Relaxed point defects in Zr8N5 (P-4m2)

Each is one defect in a periodic cell, named by the atoms that it adds and removes. Nearby atoms may have rearranged, and its site needn't be the most stable one. Unless it was free, the lattice is the bulk crystal's, which may come from another functional.

Os in place of one Zr atom (N25OsZr39), relaxed in r2SCAN:
65
Lattice="4.564 -9.1279 0 9.1279 4.564 0 -4.564 -9.1279 9.3422" pbc="T T T"
N 6.833 -6.87 0.015
N 4.562 -4.595 0.021
N 9.103 -4.563 0
N 2.272 -2.26 0.021
N 6.855 -2.282 0.004
N 11.422 -2.299 0.019
N 9.138 0.04 0.038
N 6.87 2.306 0.016
Zr 4.562 -6.878 0.15
Zr 9.134 -6.847 0.133
Zr 4.567 -2.289 0.138
Zr 9.135 -2.274 0.143
Zr 9.134 2.329 0.16
Os 4.566 -9.12 2.144
Zr 9.084 -4.57 2.245
Zr 4.618 0.003 2.246
N 4.568 -6.939 2.318
N 9.132 -6.846 2.319
Zr 4.546 -4.579 2.29
Zr 0.027 -4.545 2.3
N 4.56 -2.29 2.321
N 9.14 -2.274 2.316
N 0.005 -2.176 2.323
Zr 2.301 -6.962 2.377
Zr 6.834 -6.97 2.373
Zr 11.428 -6.723 2.376
Zr 6.85 -2.283 2.4
Zr 2.275 -2.157 2.383
Zr 4.568 -11.323 4.504
Zr 0.012 -6.874 4.533
Zr 4.566 -6.911 4.513
Zr 9.136 -6.847 4.539
Zr 4.557 -2.264 4.548
N 2.304 -6.861 4.646
N 6.833 -6.865 4.647
N 2.306 -11.388 4.653
N 6.829 -11.383 4.651
N 6.848 -2.283 4.672
Zr 2.327 -13.677 4.791
Zr 2.31 -9.128 4.811
Zr 6.825 -9.118 4.818
Zr 2.269 -4.558 4.758
Zr 6.828 -4.58 4.786
Zr 6.808 -11.404 6.942
Zr -2.265 -6.85 6.938
Zr 2.287 -6.84 6.937
Zr 6.85 -6.843 6.948
N 2.292 -13.694 7.037
Zr 2.308 -11.408 6.956
N 2.29 -9.122 7.045
N 2.285 -4.56 7.044
Zr 0.007 -13.701 7.089
Zr 4.571 -13.708 7.09
N -2.289 -9.129 7.057
Zr 0.001 -9.142 7.086
Zr 4.572 -9.099 7.117
N 6.852 -9.124 7.052
Zr 4.558 -4.544 7.053
Zr 2.267 -13.697 9.223
Zr 2.301 -9.123 9.226
Zr 6.854 -9.124 9.243
Zr 6.842 -13.688 9.254
Zr -2.272 -9.127 9.257
N 0.031 -9.13 9.341
N 4.566 -4.56 9.29

Os in place of one N atom (N24OsZr40), relaxed in r2SCAN:
65
Lattice="4.564 -9.1279 0 9.1279 4.564 0 -4.564 -9.1279 9.3422" pbc="T T T"
N 4.569 -4.551 0.002
N 9.132 -4.549 0.002
N 11.42 -2.296 0.001
N -0.001 -0.01 0.008
N 4.582 0.005 0.01
N 6.846 2.282 0.009
Zr 4.551 -6.846 0.085
Zr 9.147 -6.836 0.08
N 2.299 -2.293 0.089
Zr 9.12 -2.277 0.116
Zr 9.129 2.277 0.139
Zr 4.586 -2.271 0.154
Zr 6.85 -6.813 2.123
Zr 9.063 -4.574 2.247
Zr 9.128 -0.001 2.239
Zr 4.68 -9.1 2.269
N 4.498 -6.846 2.259
N 9.202 -6.826 2.258
Zr 4.624 -4.596 2.261
N 0.023 -2.279 2.319
N 4.571 -2.275 2.321
N 9.109 -2.279 2.293
Zr 4.47 0.049 2.279
Zr 2.234 -6.876 2.358
Zr 11.464 -6.814 2.364
Zr 2.302 -2.362 2.402
Zr 6.836 -2.211 2.388
Zr 4.614 -11.451 4.537
Zr 4.354 -6.852 4.535
Zr -0.05 -6.815 4.517
Zr 9.336 -6.809 4.532
Zr 4.574 -2.295 4.529
N 2.416 -11.367 4.641
N 2.152 -6.883 4.644
Os 6.846 -6.867 4.669
N 2.324 -2.425 4.713
N 6.81 -2.15 4.687
Zr 2.314 -13.634 4.811
Zr 6.872 -9.358 4.817
Zr 2.287 -9.123 4.827
Zr 2.247 -4.619 4.827
Zr 6.836 -4.37 4.8
N 2.28 -13.661 7.025
Zr 6.877 -11.47 6.992
Zr 2.347 -11.384 6.951
N 2.289 -9.122 7.045
Zr 2.212 -6.861 6.958
Zr -2.304 -6.793 6.97
Zr 4.563 -13.685 7.104
Zr -0.018 -13.61 7.083
Zr -0.031 -9.183 7.079
N 6.863 -9.198 7.089
N -2.285 -9.065 7.065
Zr 4.61 -9.053 7.077
Zr 4.594 -4.663 7.088
N 2.287 -4.591 7.05
Zr 6.862 -6.844 7.218
Zr 6.849 -13.705 9.221
Zr 2.285 -13.65 9.204
Zr 2.289 -9.121 9.213
N 2.276 -15.957 9.252
N 2.281 -11.383 9.34
Zr -2.274 -9.123 9.253
N 4.558 -9.131 9.328
Zr 6.845 -9.147 9.264
